Relaxed crystal structures

Cs3PS3 (R3m), relaxed in r2SCAN+rVV10:
{"group": "R3m", "cell": {"a": 10.63, "c": 7.014}, "sites": [["Cs", "9b", 0.1315, 0.8685, 0], ["P", "3a", 0, 0, 0.6162], ["S", "9b", 0.1064, 0.8936, 0.5007]]}

Tl3PS4 (P-421c), relaxed in r2SCAN+rVV10:
{"group": "P-42_1c", "cell": {"a": 7.472, "c": 7.679}, "sites": [["Tl", "4d", 0, 0.5, 0.4128], ["Tl", "2a", 0, 0, 0], ["P", "2b", 0, 0, 0.5], ["S", "8e", 0.3187, 0.3666, 0.1539]]}

Tl3PS3 (R3m), relaxed in r2SCAN+rVV10:
{"group": "R3m", "cell": {"a": 9.586, "c": 6.756}, "sites": [["Tl", "9b", 0.129, 0.871, 0], ["P", "3a", 0, 0, 0.5848], ["S", "9b", 0.1167, 0.8833, 0.4586]]}

Tl3PS4 (Cmc21), relaxed in r2SCAN+rVV10:
{"group": "Cmc2_1", "cell": {"a": 10.908, "b": 9.067, "c": 8.773}, "sites": [["Tl", "8b", 0.2034, 0.9539, 0.54], ["Tl", "4a", 0, 0.3985, 0.1417], ["P", "4a", 0, 0.7689, 0.2449], ["S", "4a", 0, 0.7122, 1.0214], ["S", "4a", 0, 0.9915, 0.2867], ["S", "8b", 0.1544, 0.6817, 0.3459]]}

Tl3PS4 (P21), no spin, relaxed in r2SCAN+rVV10:
{"group": "P2_1", "cell": {"a": 6.782, "b": 8.73, "c": 7.413, "beta": 101.35}, "sites": [["Tl", "2a", 0.1133, 0, 0.0926], ["Tl", "2a", 0.2335, 0.8756, 0.6463], ["Tl", "2a", 0.3279, 0.4159, 0.7302], ["P", "2a", 0.2883, 0.6009, 0.252], ["S", "2a", 0.0254, 0.6929, 0.3035], ["S", "2a", 0.2375, 0.3767, 0.1897], ["S", "2a", 0.3705, 0.7099, 0.0318], ["S", "2a", 0.487, 0.142, 0.524]]}

Tl3PS4 (P-1), no spin, relaxed in r2SCAN+rVV10:
{"group": "P-1", "cell": {"a": 6.039, "b": 6.157, "c": 11.56, "alpha": 95.62, "beta": 98.76, "gamma": 101.92}, "sites": [["Tl", "2i", 0.4572, 0.4359, 0.2098], ["Tl", "2i", 0.7267, 0.2677, 0.5034], ["Tl", "2i", 0.7957, 0.2591, 0.9933], ["P", "2i", 0.9474, 0.9721, 0.2556], ["S", "2i", 0.9464, 0.3059, 0.2775], ["S", "2i", 0.2809, 0.9402, 0.2662], ["S", "2i", 0.8025, 0.8126, 0.3827], ["S", "2i", 0.763, 0.827, 0.0902]]}

Tl3PS4 (P-1), relaxed in r2SCAN+rVV10:
{"group": "P-1", "cell": {"a": 6.039, "b": 6.157, "c": 11.56, "alpha": 95.62, "beta": 98.76, "gamma": 101.92}, "sites": [["Tl", "2i", 0.4571, 0.4359, 0.2097], ["Tl", "2i", 0.7267, 0.2677, 0.5034], ["Tl", "2i", 0.7957, 0.2591, 0.9933], ["P", "2i", 0.9474, 0.9721, 0.2556], ["S", "2i", 0.9463, 0.3058, 0.2775], ["S", "2i", 0.2809, 0.9402, 0.2662], ["S", "2i", 0.8025, 0.8125, 0.3827], ["S", "2i", 0.763, 0.8269, 0.0902]]}

Tl3PS4 (Cmcm), no spin, relaxed in r2SCAN+rVV10:
{"group": "Cmcm", "cell": {"a": 9.422, "b": 7.811, "c": 11.355}, "sites": [["Tl", "4c", 0, 0.0293, 0.25], ["Tl", "8e", 0.2457, 0, 0], ["P", "4c", 0, 0.5311, 0.25], ["S", "8f", 0, 0.3152, 0.6023], ["S", "8g", 0.1758, 0.3772, 0.25]]}

Tl3PS4 (C2/m), relaxed in r2SCAN+rVV10:
{"group": "C2/m", "cell": {"a": 7.704, "b": 9.451, "c": 11.544, "beta": 100.65}, "sites": [["Tl", "4i", 0.4497, 0, 0.2136], ["Tl", "4h", 0, 0.2704, 0.5], ["Tl", "4g", 0, 0.236, 0], ["P", "4i", 0.962, 0, 0.2561], ["S", "8j", 0.1196, 0.1761, 0.2712], ["S", "4i", 0.8098, 0, 0.3844], ["S", "4i", 0.7981, 0, 0.0922]]}

Tl2PS3 (P-1), no spin, relaxed in r2SCAN+rVV10:
{"group": "P-1", "cell": {"a": 7.007, "b": 7.758, "c": 7.663, "alpha": 97.62, "beta": 73.48, "gamma": 128.47}, "sites": [["Tl", "2i", 0.7019, 0.312, -0.0812], ["Tl", "2i", 0.1361, 0.3728, 0.5028], ["P", "2i", 0.9232, 0.9686, 0.153], ["S", "2i", 0.7673, 0.1222, 0.2414], ["S", "2i", 0.6607, 0.6351, 0.1908], ["S", "2i", 0.2204, 1.079, 0.2527]]}

Tl2PS3 (P-1), relaxed in r2SCAN+rVV10:
{"group": "P-1", "cell": {"a": 6.87, "b": 7.368, "c": 7.308, "alpha": 72.15, "beta": 75.51, "gamma": 68.03}, "sites": [["Tl", "2i", 0.4058, 0.3003, 0.914], ["Tl", "2i", 0.8011, 0.3311, 0.4929], ["P", "2i", 0.9313, 0.1253, 0.078], ["S", "2i", 0.6599, 0.1, 0.2509], ["S", "2i", 0.1589, 0.0787, 0.2387], ["S", "2i", 0.8978, 0.3808, 0.8638]]}
